Relaxed crystal structures

Pt3Ga5Sn (P3m1), relaxed in r2SCAN:
{"group": "P3m1", "cell": {"a": 4.244, "c": 10.56}, "sites": [["Pt", "1a", 0, 0, 0], ["Pt", "1c", "2/3", "1/3", 0.3587], ["Pt", "1b", "1/3", "2/3", 0.6802], ["Sn", "1a", 0, 0, 0.2559], ["Ga", "1c", "2/3", "1/3", 0.0797], ["Ga", "1b", "1/3", "2/3", 0.4394], ["Ga", "1c", "2/3", "1/3", 0.6012], ["Ga", "1a", 0, 0, 0.7581], ["Ga", "1b", "1/3", "2/3", 0.9222]]}

Ca5Pt2Sn (I4/mcm), relaxed in PBE:
{"group": "I4/mcm", "cell": {"a": 7.87, "c": 14.495}, "sites": [["Ca", "4c", 0, 0, 0], ["Ca", "16l", 0.1703, 0.6703, 0.1336], ["Sn", "4a", 0, 0, 0.25], ["Pt", "8h", 0.374, 0.874, 0]]}

Mg5Pt2Sn (R-3m), relaxed in r2SCAN:
{"group": "R-3m", "cell": {"a": 4.595, "c": 24.06}, "sites": [["Sn", "3a", 0, 0, 0], ["Mg", "6c", 0, 0, 0.1239], ["Pt", "6c", 0, 0, 0.237], ["Mg", "6c", 0, 0, 0.3794], ["Mg", "3b", 0, 0, 0.5]]}

Li2Pt2Al3Sn (R3m), relaxed in r2SCAN:
{"group": "R3m", "cell": {"a": 4.344, "c": 21.878}, "sites": [["Pt", "3a", 0, 0, 0], ["Sn", "3a", 0, 0, 0.1264], ["Li", "3a", 0, 0, 0.2503], ["Al", "3a", 0, 0, 0.3683], ["Pt", "3a", 0, 0, 0.5107], ["Al", "3a", 0, 0, 0.6273], ["Li", "3a", 0, 0, 0.7485], ["Al", "3a", 0, 0, 0.8822]]}

Li2Pt2Ga3Sn (R3m), relaxed in r2SCAN:
{"group": "R3m", "cell": {"a": 4.382, "c": 22.072}, "sites": [["Pt", "3a", 0, 0, 0], ["Sn", "3a", 0, 0, 0.126], ["Li", "3a", 0, 0, 0.2517], ["Ga", "3a", 0, 0, 0.3698], ["Pt", "3a", 0, 0, 0.5072], ["Ga", "3a", 0, 0, 0.6251], ["Li", "3a", 0, 0, 0.7425], ["Ga", "3a", 0, 0, 0.8797]]}

Pt3Al3Sn4 (Im-3m), relaxed in PBE:
{"group": "Im-3m", "cell": {"a": 9.357}, "sites": [["Pt", "12e", 0.3516, 0, 0], ["Al", "12d", 0.25, 0, 0.5], ["Sn", "16f", 0.1659, 0.1659, 0.1659]]}

SrPt2Al4Sn (P4mm), relaxed in PBE:
{"group": "P4mm", "cell": {"a": 4.304, "c": 8.886}, "sites": [["Sr", "1a", 0, 0, 0], ["Pt", "1b", 0.5, 0.5, 0.1538], ["Al", "2c", 0.5, 0, 0.3111], ["Pt", "1a", 0, 0, 0.4777], ["Al", "2c", 0.5, 0, 0.6311], ["Sn", "1b", 0.5, 0.5, 0.84]]}

BaPt2Al4Sn (P4mm), relaxed in r2SCAN:
{"group": "P4mm", "cell": {"a": 4.34, "c": 8.907}, "sites": [["Ba", "1a", 0, 0, 0], ["Pt", "1b", 0.5, 0.5, 0.1665], ["Al", "2c", 0.5, 0, 0.3209], ["Pt", "1a", 0, 0, 0.483], ["Al", "2c", 0.5, 0, 0.6332], ["Sn", "1b", 0.5, 0.5, 0.8361]]}

LiPt3Al5Sn (P3m1), relaxed in r2SCAN:
{"group": "P3m1", "cell": {"a": 4.281, "c": 10.624}, "sites": [["Pt", "1a", 0, 0, 0], ["Pt", "1c", "2/3", "1/3", 0.3587], ["Pt", "1b", "1/3", "2/3", 0.6731], ["Sn", "1a", 0, 0, 0.2656], ["Li", "1b", "1/3", "2/3", 0.1563], ["Al", "1c", "2/3", "1/3", 0.0362], ["Al", "1b", "1/3", "2/3", 0.4378], ["Al", "1c", "2/3", "1/3", 0.5973], ["Al", "1a", 0, 0, 0.7536], ["Al", "1b", "1/3", "2/3", 0.9058]]}
